Relaxed structures from a DFT study of SiF3CH3 adsorbed on Ir(111)

They can include metastable forms and reference structures, such as a clean host or a free molecule. Learned potentials proposed many of the starting structures, and made any amorphous part.

A slab (CF3H3Ir96Si), relaxed in rev-vdW-DF2 with the first 64 atoms held:
104
Lattice="10.9144 0 0 -5.4572 9.4522 0 0 0 30" pbc="T T F"
Ir 1.364 0.788 6
Ir 4.093 0.788 6
Ir 6.822 0.788 6
Ir 9.55 0.788 6
Ir 0 3.151 6
Ir 2.729 3.151 6
Ir 5.457 3.151 6
Ir 8.186 3.151 6
Ir -1.364 5.514 6
Ir 1.364 5.514 6
Ir 4.093 5.514 6
Ir 6.822 5.514 6
Ir -2.729 7.877 6
Ir 0 7.877 6
Ir 2.729 7.877 6
Ir 5.457 7.877 6
Ir 0 0 8.228
Ir 2.729 0 8.228
Ir 5.457 0 8.228
Ir 8.186 0 8.228
Ir -1.364 2.363 8.228
Ir 1.364 2.363 8.228
Ir 4.093 2.363 8.228
Ir 6.822 2.363 8.228
Ir -2.729 4.726 8.228
Ir 0 4.726 8.228
Ir 2.729 4.726 8.228
Ir 5.457 4.726 8.228
Ir -4.093 7.089 8.228
Ir -1.364 7.089 8.228
Ir 1.364 7.089 8.228
Ir 4.093 7.089 8.228
Ir 0 1.575 10.456
Ir 2.729 1.575 10.456
Ir 5.457 1.575 10.456
Ir 8.186 1.575 10.456
Ir -1.364 3.938 10.456
Ir 1.364 3.938 10.456
Ir 4.093 3.938 10.456
Ir 6.822 3.938 10.456
Ir -2.729 6.301 10.456
Ir 0 6.301 10.456
Ir 2.729 6.301 10.456
Ir 5.457 6.301 10.456
Ir -4.093 8.665 10.456
Ir -1.364 8.665 10.456
Ir 1.364 8.665 10.456
Ir 4.093 8.665 10.456
Ir 1.364 0.788 12.684
Ir 4.093 0.788 12.684
Ir 6.822 0.788 12.684
Ir 9.55 0.788 12.684
Ir 0 3.151 12.684
Ir 2.729 3.151 12.684
Ir 5.457 3.151 12.684
Ir 8.186 3.151 12.684
Ir -1.364 5.514 12.684
Ir 1.364 5.514 12.684
Ir 4.093 5.514 12.684
Ir 6.822 5.514 12.684
Ir -2.729 7.877 12.684
Ir 0 7.877 12.684
Ir 2.729 7.877 12.684
Ir 5.457 7.877 12.684
Ir -1.361 2.361 14.903
Ir 1.368 2.36 14.903
Ir 4.097 2.36 14.902
Ir 6.825 2.361 14.903
Ir -2.725 4.724 14.902
Ir 0.004 4.723 14.903
Ir 2.732 4.724 14.904
Ir 5.462 4.724 14.902
Ir -4.089 7.087 14.902
Ir -1.361 7.087 14.901
Ir 1.369 7.087 14.903
Ir 4.097 7.087 14.903
Ir -5.453 9.45 14.902
Ir -2.725 9.449 14.902
Ir 0.004 9.45 14.902
Ir 2.732 9.45 14.903
Ir 0.012 1.568 17.085
Ir 2.742 1.568 17.084
Ir 5.47 1.568 17.085
Ir 8.199 1.568 17.085
Ir -1.353 3.93 17.085
Ir 1.377 3.929 17.085
Ir 4.107 3.93 17.084
Ir 6.834 3.931 17.085
Ir -2.716 6.294 17.085
Ir 0.011 6.295 17.084
Ir 2.742 6.295 17.085
Ir 5.47 6.294 17.084
Ir -4.08 8.657 17.085
Ir -1.352 8.658 17.085
Ir 1.377 8.658 17.085
Ir 4.106 8.658 17.085
H -0.324 6.473 19.89
F 1.476 3.973 20.315
F 2.742 6.202 20.316
C -0.035 6.304 20.94
Si 1.558 5.401 21.025
H -0.836 5.73 21.427
H 0.046 7.284 21.434
F 2.017 5.139 22.525

A slab (CF3H3Ir96Si), relaxed in rev-vdW-DF2 with the first 64 atoms held:
104
Lattice="10.9144 0 0 -5.4572 9.4522 0 0 0 30" pbc="T T F"
Ir 1.364 0.788 6
Ir 4.093 0.788 6
Ir 6.822 0.788 6
Ir 9.55 0.788 6
Ir 0 3.151 6
Ir 2.729 3.151 6
Ir 5.457 3.151 6
Ir 8.186 3.151 6
Ir -1.364 5.514 6
Ir 1.364 5.514 6
Ir 4.093 5.514 6
Ir 6.822 5.514 6
Ir -2.729 7.877 6
Ir 0 7.877 6
Ir 2.729 7.877 6
Ir 5.457 7.877 6
Ir 0 0 8.228
Ir 2.729 0 8.228
Ir 5.457 0 8.228
Ir 8.186 0 8.228
Ir -1.364 2.363 8.228
Ir 1.364 2.363 8.228
Ir 4.093 2.363 8.228
Ir 6.822 2.363 8.228
Ir -2.729 4.726 8.228
Ir 0 4.726 8.228
Ir 2.729 4.726 8.228
Ir 5.457 4.726 8.228
Ir -4.093 7.089 8.228
Ir -1.364 7.089 8.228
Ir 1.364 7.089 8.228
Ir 4.093 7.089 8.228
Ir 0 1.575 10.456
Ir 2.729 1.575 10.456
Ir 5.457 1.575 10.456
Ir 8.186 1.575 10.456
Ir -1.364 3.938 10.456
Ir 1.364 3.938 10.456
Ir 4.093 3.938 10.456
Ir 6.822 3.938 10.456
Ir -2.729 6.301 10.456
Ir 0 6.301 10.456
Ir 2.729 6.301 10.456
Ir 5.457 6.301 10.456
Ir -4.093 8.665 10.456
Ir -1.364 8.665 10.456
Ir 1.364 8.665 10.456
Ir 4.093 8.665 10.456
Ir 1.364 0.788 12.684
Ir 4.093 0.788 12.684
Ir 6.822 0.788 12.684
Ir 9.55 0.788 12.684
Ir 0 3.151 12.684
Ir 2.729 3.151 12.684
Ir 5.457 3.151 12.684
Ir 8.186 3.151 12.684
Ir -1.364 5.514 12.684
Ir 1.364 5.514 12.684
Ir 4.093 5.514 12.684
Ir 6.822 5.514 12.684
Ir -2.729 7.877 12.684
Ir 0 7.877 12.684
Ir 2.729 7.877 12.684
Ir 5.457 7.877 12.684
Ir -1.361 2.361 14.903
Ir 1.368 2.361 14.903
Ir 4.098 2.361 14.901
Ir 6.825 2.361 14.902
Ir -2.725 4.724 14.902
Ir 0.004 4.724 14.903
Ir 2.733 4.724 14.902
Ir 5.461 4.723 14.902
Ir -4.089 7.086 14.903
Ir -1.36 7.087 14.903
Ir 1.368 7.087 14.903
Ir 4.097 7.086 14.902
Ir -5.453 9.45 14.904
Ir -2.725 9.45 14.903
Ir 0.004 9.45 14.902
Ir 2.732 9.45 14.902
Ir 0.012 1.569 17.085
Ir 2.743 1.569 17.084
Ir 5.471 1.568 17.085
Ir 8.198 1.568 17.084
Ir -1.352 3.932 17.085
Ir 1.377 3.932 17.085
Ir 4.106 3.932 17.085
Ir 6.834 3.931 17.085
Ir -2.716 6.293 17.084
Ir 0.013 6.294 17.085
Ir 2.741 6.294 17.085
Ir 5.469 6.294 17.084
Ir -4.08 8.655 17.085
Ir -1.35 8.657 17.085
Ir 1.377 8.657 17.085
Ir 4.104 8.656 17.084
H 3.069 1.74 19.884
F 0.002 1.469 20.313
F -4.19 8.692 20.309
C 2.78 1.571 20.935
Si 1.188 0.667 21.02
H 3.581 0.996 21.42
H 2.701 2.55 21.429
F 0.728 0.405 22.52

A slab (CF3H3Ir96Si), relaxed in rev-vdW-DF2 with the first 64 atoms held:
104
Lattice="10.9144 0 0 -5.4572 9.4522 0 0 0 30" pbc="T T F"
Ir 1.364 0.788 6
Ir 4.093 0.788 6
Ir 6.822 0.788 6
Ir 9.55 0.788 6
Ir 0 3.151 6
Ir 2.729 3.151 6
Ir 5.457 3.151 6
Ir 8.186 3.151 6
Ir -1.364 5.514 6
Ir 1.364 5.514 6
Ir 4.093 5.514 6
Ir 6.822 5.514 6
Ir -2.729 7.877 6
Ir 0 7.877 6
Ir 2.729 7.877 6
Ir 5.457 7.877 6
Ir 0 0 8.228
Ir 2.729 0 8.228
Ir 5.457 0 8.228
Ir 8.186 0 8.228
Ir -1.364 2.363 8.228
Ir 1.364 2.363 8.228
Ir 4.093 2.363 8.228
Ir 6.822 2.363 8.228
Ir -2.729 4.726 8.228
Ir 0 4.726 8.228
Ir 2.729 4.726 8.228
Ir 5.457 4.726 8.228
Ir -4.093 7.089 8.228
Ir -1.364 7.089 8.228
Ir 1.364 7.089 8.228
Ir 4.093 7.089 8.228
Ir 0 1.575 10.456
Ir 2.729 1.575 10.456
Ir 5.457 1.575 10.456
Ir 8.186 1.575 10.456
Ir -1.364 3.938 10.456
Ir 1.364 3.938 10.456
Ir 4.093 3.938 10.456
Ir 6.822 3.938 10.456
Ir -2.729 6.301 10.456
Ir 0 6.301 10.456
Ir 2.729 6.301 10.456
Ir 5.457 6.301 10.456
Ir -4.093 8.665 10.456
Ir -1.364 8.665 10.456
Ir 1.364 8.665 10.456
Ir 4.093 8.665 10.456
Ir 1.364 0.788 12.684
Ir 4.093 0.788 12.684
Ir 6.822 0.788 12.684
Ir 9.55 0.788 12.684
Ir 0 3.151 12.684
Ir 2.729 3.151 12.684
Ir 5.457 3.151 12.684
Ir 8.186 3.151 12.684
Ir -1.364 5.514 12.684
Ir 1.364 5.514 12.684
Ir 4.093 5.514 12.684
Ir 6.822 5.514 12.684
Ir -2.729 7.877 12.684
Ir 0 7.877 12.684
Ir 2.729 7.877 12.684
Ir 5.457 7.877 12.684
Ir -1.36 2.361 14.903
Ir 1.368 2.36 14.903
Ir 4.097 2.36 14.902
Ir 6.825 2.361 14.903
Ir -2.725 4.724 14.902
Ir 0.004 4.723 14.903
Ir 2.732 4.724 14.904
Ir 5.462 4.724 14.902
Ir -4.089 7.087 14.902
Ir -1.361 7.087 14.901
Ir 1.369 7.087 14.903
Ir 4.097 7.087 14.902
Ir -5.453 9.45 14.902
Ir -2.725 9.449 14.902
Ir 0.004 9.45 14.902
Ir 2.732 9.45 14.903
Ir 0.012 1.568 17.085
Ir 2.742 1.567 17.084
Ir 5.47 1.568 17.085
Ir 8.199 1.568 17.085
Ir -1.353 3.93 17.085
Ir 1.377 3.929 17.085
Ir 4.107 3.93 17.084
Ir 6.834 3.931 17.085
Ir -2.716 6.294 17.085
Ir 0.011 6.295 17.084
Ir 2.742 6.295 17.085
Ir 5.471 6.294 17.084
Ir -4.08 8.657 17.085
Ir -1.352 8.658 17.085
Ir 1.377 8.658 17.085
Ir 4.106 8.658 17.085
H -0.294 6.49 19.883
F 1.471 3.968 20.317
F 2.769 6.178 20.313
C -0.006 6.324 20.935
Si 1.573 5.396 21.023
H -0.815 5.764 21.426
H 0.091 7.305 21.422
F 2.027 5.132 22.524

A slab (CF3H3Ir96Si), relaxed in rev-vdW-DF2 with the first 64 atoms held:
104
Lattice="10.9144 0 0 -5.4572 9.4522 0 0 0 30" pbc="T T F"
Ir 1.364 0.788 6
Ir 4.093 0.788 6
Ir 6.822 0.788 6
Ir 9.55 0.788 6
Ir 0 3.151 6
Ir 2.729 3.151 6
Ir 5.457 3.151 6
Ir 8.186 3.151 6
Ir -1.364 5.514 6
Ir 1.364 5.514 6
Ir 4.093 5.514 6
Ir 6.822 5.514 6
Ir -2.729 7.877 6
Ir 0 7.877 6
Ir 2.729 7.877 6
Ir 5.457 7.877 6
Ir 0 0 8.228
Ir 2.729 0 8.228
Ir 5.457 0 8.228
Ir 8.186 0 8.228
Ir -1.364 2.363 8.228
Ir 1.364 2.363 8.228
Ir 4.093 2.363 8.228
Ir 6.822 2.363 8.228
Ir -2.729 4.726 8.228
Ir 0 4.726 8.228
Ir 2.729 4.726 8.228
Ir 5.457 4.726 8.228
Ir -4.093 7.089 8.228
Ir -1.364 7.089 8.228
Ir 1.364 7.089 8.228
Ir 4.093 7.089 8.228
Ir 0 1.575 10.456
Ir 2.729 1.575 10.456
Ir 5.457 1.575 10.456
Ir 8.186 1.575 10.456
Ir -1.364 3.938 10.456
Ir 1.364 3.938 10.456
Ir 4.093 3.938 10.456
Ir 6.822 3.938 10.456
Ir -2.729 6.301 10.456
Ir 0 6.301 10.456
Ir 2.729 6.301 10.456
Ir 5.457 6.301 10.456
Ir -4.093 8.665 10.456
Ir -1.364 8.665 10.456
Ir 1.364 8.665 10.456
Ir 4.093 8.665 10.456
Ir 1.364 0.788 12.684
Ir 4.093 0.788 12.684
Ir 6.822 0.788 12.684
Ir 9.55 0.788 12.684
Ir 0 3.151 12.684
Ir 2.729 3.151 12.684
Ir 5.457 3.151 12.684
Ir 8.186 3.151 12.684
Ir -1.364 5.514 12.684
Ir 1.364 5.514 12.684
Ir 4.093 5.514 12.684
Ir 6.822 5.514 12.684
Ir -2.729 7.877 12.684
Ir 0 7.877 12.684
Ir 2.729 7.877 12.684
Ir 5.457 7.877 12.684
Ir -1.36 2.361 14.902
Ir 1.368 2.361 14.901
Ir 4.097 2.361 14.904
Ir 6.825 2.361 14.903
Ir -2.724 4.724 14.902
Ir 0.004 4.724 14.902
Ir 2.732 4.724 14.903
Ir 5.461 4.724 14.903
Ir -4.089 7.087 14.902
Ir -1.36 7.087 14.902
Ir 1.368 7.087 14.902
Ir 4.097 7.087 14.903
Ir -5.453 9.45 14.903
Ir -2.725 9.449 14.901
Ir 0.004 9.45 14.903
Ir 2.733 9.45 14.903
Ir 0.012 1.568 17.085
Ir 2.739 1.567 17.084
Ir 5.471 1.567 17.085
Ir 8.199 1.568 17.085
Ir -1.352 3.931 17.085
Ir 1.376 3.931 17.085
Ir 4.106 3.933 17.085
Ir 6.836 3.932 17.084
Ir -2.716 6.294 17.085
Ir 0.013 6.294 17.085
Ir 2.741 6.295 17.084
Ir 5.47 6.295 17.084
Ir -4.08 8.657 17.085
Ir -1.352 8.656 17.085
Ir 1.377 8.657 17.084
Ir 4.106 8.657 17.085
H 2.418 1.408 19.881
F 5.481 1.686 20.314
F 4.214 3.914 20.305
C 2.703 1.583 20.932
Si 4.294 2.488 21.018
H 2.781 0.607 21.432
H 1.9 2.161 21.412
F 4.751 2.754 22.519

A slab (CF3H3Ir96Si), relaxed in rev-vdW-DF2 with the first 64 atoms held:
104
Lattice="10.9144 0 0 -5.4572 9.4522 0 0 0 30" pbc="T T F"
Ir 1.364 0.788 6
Ir 4.093 0.788 6
Ir 6.822 0.788 6
Ir 9.55 0.788 6
Ir 0 3.151 6
Ir 2.729 3.151 6
Ir 5.457 3.151 6
Ir 8.186 3.151 6
Ir -1.364 5.514 6
Ir 1.364 5.514 6
Ir 4.093 5.514 6
Ir 6.822 5.514 6
Ir -2.729 7.877 6
Ir 0 7.877 6
Ir 2.729 7.877 6
Ir 5.457 7.877 6
Ir 0 0 8.228
Ir 2.729 0 8.228
Ir 5.457 0 8.228
Ir 8.186 0 8.228
Ir -1.364 2.363 8.228
Ir 1.364 2.363 8.228
Ir 4.093 2.363 8.228
Ir 6.822 2.363 8.228
Ir -2.729 4.726 8.228
Ir 0 4.726 8.228
Ir 2.729 4.726 8.228
Ir 5.457 4.726 8.228
Ir -4.093 7.089 8.228
Ir -1.364 7.089 8.228
Ir 1.364 7.089 8.228
Ir 4.093 7.089 8.228
Ir 0 1.575 10.456
Ir 2.729 1.575 10.456
Ir 5.457 1.575 10.456
Ir 8.186 1.575 10.456
Ir -1.364 3.938 10.456
Ir 1.364 3.938 10.456
Ir 4.093 3.938 10.456
Ir 6.822 3.938 10.456
Ir -2.729 6.301 10.456
Ir 0 6.301 10.456
Ir 2.729 6.301 10.456
Ir 5.457 6.301 10.456
Ir -4.093 8.665 10.456
Ir -1.364 8.665 10.456
Ir 1.364 8.665 10.456
Ir 4.093 8.665 10.456
Ir 1.364 0.788 12.684
Ir 4.093 0.788 12.684
Ir 6.822 0.788 12.684
Ir 9.55 0.788 12.684
Ir 0 3.151 12.684
Ir 2.729 3.151 12.684
Ir 5.457 3.151 12.684
Ir 8.186 3.151 12.684
Ir -1.364 5.514 12.684
Ir 1.364 5.514 12.684
Ir 4.093 5.514 12.684
Ir 6.822 5.514 12.684
Ir -2.729 7.877 12.684
Ir 0 7.877 12.684
Ir 2.729 7.877 12.684
Ir 5.457 7.877 12.684
Ir -1.36 2.36 14.902
Ir 1.368 2.361 14.902
Ir 4.097 2.361 14.903
Ir 6.826 2.361 14.902
Ir -2.725 4.723 14.903
Ir 0.004 4.723 14.902
Ir 2.733 4.724 14.903
Ir 5.461 4.724 14.903
Ir -4.089 7.087 14.903
Ir -1.361 7.087 14.904
Ir 1.369 7.087 14.902
Ir 4.097 7.087 14.902
Ir -2.724 9.45 14.903
Ir -5.454 9.45 14.901
Ir 0.004 9.45 14.903
Ir 2.733 9.45 14.902
Ir 0.013 1.569 17.085
Ir 2.741 1.569 17.085
Ir 5.47 1.569 17.085
Ir 8.198 1.568 17.085
Ir -1.351 3.931 17.084
Ir 1.377 3.931 17.085
Ir 4.106 3.931 17.085
Ir 6.834 3.931 17.085
Ir -2.716 6.293 17.085
Ir 0.014 6.293 17.084
Ir 2.741 6.294 17.085
Ir 5.469 6.293 17.085
Ir -4.082 8.658 17.084
Ir -1.351 8.658 17.085
Ir 1.378 8.657 17.084
Ir 4.105 8.657 17.085
H -4.431 8.816 19.884
F -2.605 6.337 20.316
F -1.362 8.579 20.316
C -4.141 8.654 20.936
Si -2.539 7.766 21.024
H 1.386 0.182 21.427
H 5.979 8.072 21.423
F -2.079 7.511 22.525
